Relaxed structures: amorphous Si74Ta26 oxynitride with 31% N

A learned potential made each cell by melting and quenching, and set its density. DFT then relaxed only the atoms.

A cell of the glass (N15O35Si20Ta7), relaxed in r2SCAN:
77
Lattice="10.28 0 0 0 10.28 0 0 0 10.28" pbc="T T T"
O 3.264 2.718 0.099
O 1.452 4.794 0.216
O 0.218 7.082 0.374
N 4.404 10.178 0.437
Ta 4.774 1.654 0.584
Si 2.953 4.259 0.564
O 8.424 0.893 0.68
Si 9.985 0.508 0.888
O 8.326 3.599 0.864
O 4.88 7.516 0.999
O 2.39 8.375 1.036
Si 3.939 8.82 1.311
Si 0.89 8.054 1.52
Ta 7.264 5.061 1.57
O 10.248 9.389 1.663
O 0.281 1.773 1.758
N 5.736 4.195 1.919
O 3.162 4.227 2.205
N 4.642 1.832 2.594
Si 4.515 3.583 2.912
O 4.08 9.185 2.903
O 0.935 7.389 3.018
N 7.473 6.258 3.128
Si 0.082 2.151 3.313
O 6.73 9.799 3.284
O 9.834 3.625 3.715
Ta 5.033 0.308 3.779
O 1.517 1.832 4.07
N 9.505 0.954 4.274
Si 0.626 8.037 4.477
N 4.83 3.809 4.576
O 9.272 8.306 4.553
O 1.33 9.498 4.594
Ta 7.831 0.008 4.796
Ta 7.863 6.915 4.829
N 6.5 1.389 4.934
Si 0.8 0.676 4.982
O 7.6 3.812 5.071
Si 9.182 4.166 5.121
O 9.36 5.761 5.175
Si 6.233 3.007 5.344
O 4.071 0.184 5.444
N 6.879 8.487 5.622
O 1.236 7.284 5.784
O 2.825 3.02 6.242
Si 4.152 3.928 6.161
O 9.825 3.6 6.477
N 0.87 1.062 6.654
O 5.52 3.256 6.815
O 7.306 5.954 6.835
N 8.2 0.029 6.93
O 3.795 5.307 6.929
Si 3.966 10.065 7.038
O 2.937 8.811 7.168
Si 6.933 9.142 7.193
Si 2.11 2.084 7.332
Si 1.566 7.927 7.268
O 5.464 9.748 7.607
O 0.28 8.817 7.711
O 3.284 1.058 7.849
Ta 9.826 0.376 7.91
Si 9.96 3.595 8.114
O 1.273 3.091 8.314
Si 3.516 6.039 8.355
N 1.895 6.646 8.414
O 7.631 8.176 8.375
Ta 7.924 6.316 8.484
O 4.756 7.12 8.581
N 8.99 2.347 8.733
N 9.679 5.27 8.735
Si 0.774 5.961 9.579
O 0.322 0.326 9.685
N 3.928 5.276 9.872
O 6.423 2.114 9.994
N 6.788 5.954 10.065
Si 5.143 6.487 10.068
Si 8.039 2.294 10.159

A cell of the glass (N17O36Si22Ta7), relaxed in r2SCAN:
82
Lattice="10.5019 0 0 0 10.5019 0 0 0 10.5019" pbc="T T T"
Si 9.072 0.17 0.111
N 3.393 6.936 0.112
N 5.66 4.978 0.201
N 2.536 10.456 0.274
O 7.04 2.66 0.542
O 8.619 5.702 0.579
Si 1.758 6.728 0.683
O 0.817 8.226 0.707
N 8.507 9.239 0.926
Si 4.75 6.238 1.033
N 5.596 10.418 1.21
Si 6.148 3.742 1.311
O 9.302 1.199 1.368
O 5.809 7.45 1.398
Si 9.931 8.621 1.73
Ta 6.687 9.088 1.834
O 5.018 2.727 1.919
O 1.647 6.137 2.188
O 7.129 4.362 2.444
O 4.318 5.523 2.455
Ta 8.536 5.653 2.471
O 9.605 7.301 2.519
O 0.078 9.816 2.59
Si 10.12 0.885 2.743
O 0.948 1.817 2.69
O 10.085 4.649 2.854
Si 1.08 5.119 3.37
Si 4.988 2.149 3.454
O 3.508 1.466 3.624
N 2.342 3.935 3.682
Si 2.06 2.189 3.82
O 7.427 6.644 3.761
N 7.209 9.317 3.796
Si 3.908 4.789 3.901
N 9.217 1.08 4.203
N 6.316 1.503 4.392
N 5.032 3.626 4.381
Si 7.608 0.329 4.621
O 0.883 5.787 4.832
Si 6.981 7.832 4.799
O 3.736 5.883 5.079
O 1.314 1.541 5.165
O 5.393 7.851 5.181
O 10.356 3.501 5.28
Si 10.192 1.867 5.44
O 2.683 8.262 5.442
Si 6.038 2.833 5.521
Si 4.006 7.321 5.846
O 7.441 3.497 6.053
O 7.723 7.443 6.22
O 7.77 10.38 6.166
Ta 1.004 4.595 6.434
O 5.048 2.363 6.729
N 0.02 9.308 6.817
N 9.415 1.756 6.993
Ta 1.551 8.108 6.984
Si 8.602 3.324 7.225
O 2.56 3.591 7.198
O 1.061 6.319 7.263
N 3.744 7.299 7.5
N 9.951 4.342 7.624
Ta 9.155 10.274 7.618
Si 4.025 3.026 7.824
Si 7.745 7.398 7.862
O 4.831 4.376 8.261
O 7.875 8.938 8.347
O 6.542 6.4 8.436
O 9.044 6.671 8.54
N 7.579 3.79 8.687
N 1.986 8.595 8.852
O 4.013 1.902 9.04
Si 6.167 4.9 9
Si 3.568 7.919 9.027
O 4.57 9.219 9.318
O 8.17 1.07 9.53
Ta 9.726 5.18 9.491
N 10.321 10.258 9.568
Si 8.139 2.695 9.909
Si 1.29 9.588 10.028
O 9.594 3.348 10.198
O 0.874 5.785 10.178
Ta 4.239 0.319 10.259

A cell of the glass (N16O36Si20Ta8), relaxed in r2SCAN:
80
Lattice="10.4071 0 0 0 10.4071 0 0 0 10.4071" pbc="T T T"
N 2.945 1.243 0.049
N 5.712 3.318 0.141
O 0.158 1.794 0.19
Si 8.31 9.171 0.21
O 0.976 9.884 0.159
O 3.39 4.234 0.504
N 9.462 7.917 0.56
Si 0.736 8.359 0.593
Si 1.403 0.935 0.775
Si 9.138 6.205 0.783
Ta 4.382 2.383 1.246
O 7.693 5.765 1.475
O 8.043 10.034 1.523
O 5.709 0.997 1.68
O 10.331 5.707 1.761
O 1.478 8.395 2.071
Si 6.925 0.291 2.48
N 1.471 0.799 2.545
N 4.236 3.092 2.916
O 3.683 9.546 3.004
Si 2.053 9.615 3.042
Si 7.457 5.59 3.096
O 1.003 3.461 3.155
O 7.913 1.262 3.334
N 6.379 9.412 3.531
O 6.089 4.93 3.641
O 7.739 7.079 3.636
O 8.703 4.698 3.675
Ta 0.111 5.124 3.657
Si 1.141 1.984 3.875
Si 4.878 3.929 4.223
Si 4.793 9.185 4.163
O 0.244 7.002 4.287
Si 7.659 8.536 4.312
N 9.169 9.399 4.473
O 4.438 7.642 4.637
Si 8.743 0.77 4.675
N 1.626 9.421 4.74
N 10.128 1.752 4.914
Si 0.165 8.48 4.994
N 2.292 1.891 5.214
N 3.726 4.916 5.195
O 0.318 4.5 5.424
N 4.558 10.251 5.513
N 5.203 2.833 5.566
Si 4.177 6.475 5.754
O 7.221 8.266 5.828
N 7.554 0.933 5.87
Ta 2.729 0.216 5.994
Ta 5.876 1.258 6.441
O 5.615 6.254 6.483
Ta 0.016 2.969 6.596
Ta 3.465 3.489 6.641
O 0.281 8.145 6.66
O 3.041 7.058 6.858
Si 6.702 7.326 6.986
O 1.653 3.403 7.368
O 9.141 4.136 7.43
O 3.714 1.335 7.636
O 7.945 6.564 7.679
Ta 1.724 7.991 7.85
O 5.908 8.365 7.919
N 2.3 9.779 7.939
O 10.019 1.638 7.974
N 4.096 4.359 8.135
O 6.241 1.811 8.276
Si 8.345 5.159 8.376
O 6.928 4.423 8.721
Si 3.365 0.357 9.011
Si 6.805 2.876 9.336
Si 9.45 1.371 9.472
Si 5.472 8.351 9.468
O 4.471 9.651 9.537
O 8.89 10.233 9.52
O 9.168 5.497 9.725
O 1.43 7.553 9.689
O 8.244 2.391 9.845
Ta 4.67 4.897 9.839
O 4.843 6.895 9.867
O 6.869 8.517 10.265

A cell of the glass (N15O35Si20Ta7), relaxed in r2SCAN:
77
Lattice="10.28 0 0 0 10.28 0 0 0 10.28" pbc="T T T"
O 5.599 1.132 0.076
O 1.267 1.726 0.141
N 5.137 8.116 0.075
O 9.152 5.024 0.249
Ta 9.624 0.467 0.34
O 1.197 4.667 0.638
Si 2.818 4.942 0.59
O 9.204 2.249 0.875
O 8.183 9.611 0.901
O 0.194 7.196 0.952
N 3.387 0.067 1.133
Ta 6.898 8.229 1.127
Ta 3.415 8.299 1.055
O 3.134 6.365 1.245
Si 0.003 5.612 1.303
Si 1.91 0.926 1.415
Si 4.989 0.605 1.526
O 3.505 3.814 1.501
O 0.671 10.145 1.634
N 5.876 9.596 2.357
N 4.961 1.888 2.626
O 6.929 7.062 2.558
Si 3.54 2.875 2.802
N 2.139 1.869 2.897
N 10.256 5.41 2.993
O 2.929 8.348 2.96
O 8.83 3.181 3.931
O 7.776 0.6 4.008
Si 6.485 9.792 4.008
Si 9.136 4.776 4.143
Si 6.574 6.677 4.183
Si 5.251 2.134 4.294
Si 2.089 8.609 4.306
O 1.259 10.007 4.31
N 4.044 3.34 4.377
O 2.534 5.372 4.446
O 7.84 5.656 4.418
Si 1.023 5.851 4.386
Si 1.658 1.293 4.458
N 5.163 6.03 4.612
O 0.999 7.457 4.584
Si 7.994 2.047 4.714
O 6.575 2.775 4.932
N 6.866 8.332 4.908
N 5.342 0.466 4.97
Si 4.022 4.951 5.056
O 0.641 2.195 5.268
N 10.273 4.992 5.473
O 2.863 1.166 5.643
O 3.127 8.716 5.62
O 8.609 1.903 6.255
Ta 4.035 10.225 6.275
Si 7.284 8.358 6.604
Ta 10.199 3.415 6.662
O 3.868 4.696 6.696
O 8.101 7.005 7.049
O 8.126 9.7 7.004
Si 8.221 0.944 7.6
O 5.928 8.313 7.605
O 4.282 0.612 8.045
O 6.716 1.35 7.981
N 1.028 3.318 8.096
N 8.849 4.172 8.104
Si 4.355 4.612 8.222
O 5.389 5.857 8.493
O 4.989 3.159 8.609
Ta 8.702 6.045 8.605
O 0.162 6.764 8.698
N 9.298 1.416 8.789
Si 5.365 1.594 8.816
Si 5.867 7.33 8.971
O 3.195 4.862 9.318
O 10.173 9.264 9.418
Ta 9.988 3.205 9.561
N 7.406 7.117 9.729
Si 0.607 7.904 9.8
O 2.205 8.2 9.895

A cell of the glass (N17O36Si22Ta7), relaxed in r2SCAN:
82
Lattice="10.5019 0 0 0 10.5019 0 0 0 10.5019" pbc="T T T"
Si 3.337 2.521 0.017
O 8.19 10.405 0.408
O 2.101 7.776 0.574
Ta 0.754 3.657 0.75
O 6.571 8.33 0.695
O 3.621 1.217 0.967
N 2.903 3.861 0.959
O 6.744 1.871 1.169
N 0.306 2.072 1.487
Si 7.575 9.318 1.486
O 6.2 5.67 2.129
Si 2.236 7.756 2.196
O 8.79 8.557 2.188
N 1.067 4.784 2.412
Si 2.807 4.769 2.404
N 3.289 6.458 2.541
O 2.971 9.207 2.485
O 6.592 10.166 2.505
Si 6.682 1.303 2.694
Ta 3.75 0.44 2.822
Si 0.617 1.25 2.915
O 8.974 5.749 2.902
O 0.224 10.175 2.883
N 0.691 7.446 3.002
Si 7.396 5.82 3.236
Si 10.059 8.73 3.185
O 2.226 1.303 3.34
N 5.251 1.831 3.412
Si 0.072 5.781 3.387
O 7.993 1.58 3.589
Ta 4.92 6.106 3.598
N 3.941 4.306 3.713
N 6.688 7.194 3.991
O 10.466 1.966 4.205
N 6.758 4.564 4.355
O 4.323 10.207 4.501
Ta 5.31 3.365 4.69
O 9.471 8.667 4.699
Si 9.001 1.77 4.842
N 10.443 5.15 4.985
N 4.821 6.571 5.62
Si 6.342 7.426 5.644
O 8.573 3.07 5.66
O 9.061 0.486 5.829
Si 9.76 9.54 6.03
Si 4.924 10.193 6.004
O 2.457 5.423 6.143
O 6.051 9.002 6.071
O 0.89 9.651 6.141
Ta 8.667 4.943 6.188
Si 0.997 4.749 6.303
N 5.488 1.244 6.585
N 7.662 6.698 6.567
N 4.891 3.99 6.693
Si 4.006 5.526 6.721
O 1.414 3.23 6.901
O 3.587 9.786 6.863
O 9.153 8.841 7.346
Si 2.038 9.86 7.263
N 10.246 5.219 7.38
O 7.954 4.153 7.845
O 1.735 0.785 7.94
Ta 5.686 2.582 7.856
Si 8.203 7.645 7.928
Si 1.092 2.239 8.148
O 3.747 6.109 8.234
O 1.867 8.61 8.316
O 9.989 2.187 8.35
O 6.878 8.254 8.627
Si 8.761 3.146 8.912
Si 10.17 5.626 9.034
N 7.389 2.138 9.126
O 9.065 6.835 9.063
O 4.419 2.539 9.279
Ta 2.714 7.331 9.347
O 1.194 6.022 9.442
O 1.827 2.66 9.618
O 4.391 8.263 9.66
Si 5.904 8.814 9.787
O 5.903 10.467 9.777
N 9.725 4.213 9.971
Si 7.088 0.988 10.33

A cell of the glass (N16O36Si20Ta8), relaxed in r2SCAN:
80
Lattice="10.4071 0 0 0 10.4071 0 0 0 10.4071" pbc="T T T"
O 9.335 0.487 0.052
N 1.395 1.297 0.097
Si 1.071 3 0.545
Si 2.591 0.296 0.93
N 9.849 3.03 1.141
O 1.96 6.487 1.053
Si 5.532 7.685 1.196
N 7.274 1.442 1.279
Si 9.037 1.515 1.28
Si 8.363 7.167 1.384
Ta 6.55 3.285 1.498
O 9.298 5.852 1.541
O 6.789 6.7 1.517
O 5.967 9.219 1.57
O 2.183 3.42 1.663
N 2.179 9.263 1.93
O 4.183 7.375 2.039
Si 9.402 4.369 2.212
Si 2.55 7.553 2.155
N 3.17 1.083 2.32
N 5.02 3.354 2.54
Ta 7.289 10.271 2.496
O 7.872 3.996 2.632
N 8.446 8.382 2.579
N 9.201 0.646 2.716
Ta 3.346 2.916 3.073
N 0.063 4.447 3.48
Ta 2.426 10.32 3.676
N 2.01 7.139 3.779
O 6.646 0.715 4.047
Si 8.441 8.024 4.243
Si 9.593 0.433 4.324
O 2.82 4.244 4.353
Ta 1.315 5.336 4.421
O 0.799 0.367 4.495
O 6.965 7.543 4.706
O 3.262 1.582 4.786
O 3.366 9.245 4.856
O 8.875 9.478 4.855
O 9.548 7.049 4.969
O 5.83 4.858 5.051
Si 2.694 7.793 5.316
N 8.918 1.574 5.414
Si 7.219 1.253 5.535
N 3.968 6.903 5.857
Ta 5.762 6.603 5.953
O 6.528 2.564 6.131
O 0.643 5.496 6.201
Si 5.626 3.893 6.337
Si 3.085 2.114 6.37
O 1.578 2.705 6.437
Si 10.377 6.978 6.381
O 6.855 10.392 6.432
N 1.358 8.023 6.472
O 4.141 3.289 6.612
Ta 10.091 2.485 6.764
O 6.326 7.887 7.332
O 9.195 3.797 7.421
O 3.344 0.969 7.519
N 5.857 5.141 7.505
O 9.482 7.257 7.706
Si 6.7 9.402 7.685
O 10.323 1.297 8.188
Si 1.657 8.246 8.18
O 3.116 8.907 8.274
O 8.12 9.405 8.461
O 5.508 10.096 8.528
Si 3.925 10.27 8.586
O 1.64 6.772 8.89
Si 9.264 8.359 8.916
N 0.419 9.176 9.024
Ta 5.375 5.532 9.325
Si 0.232 0.431 9.51
O 3.563 5.17 9.676
O 1.171 4.313 9.958
Si 2.061 5.691 10.02
O 5.324 7.349 10.018
O 3.686 0.101 10.175
N 6.287 4.258 10.31
O 8.744 7.699 10.293
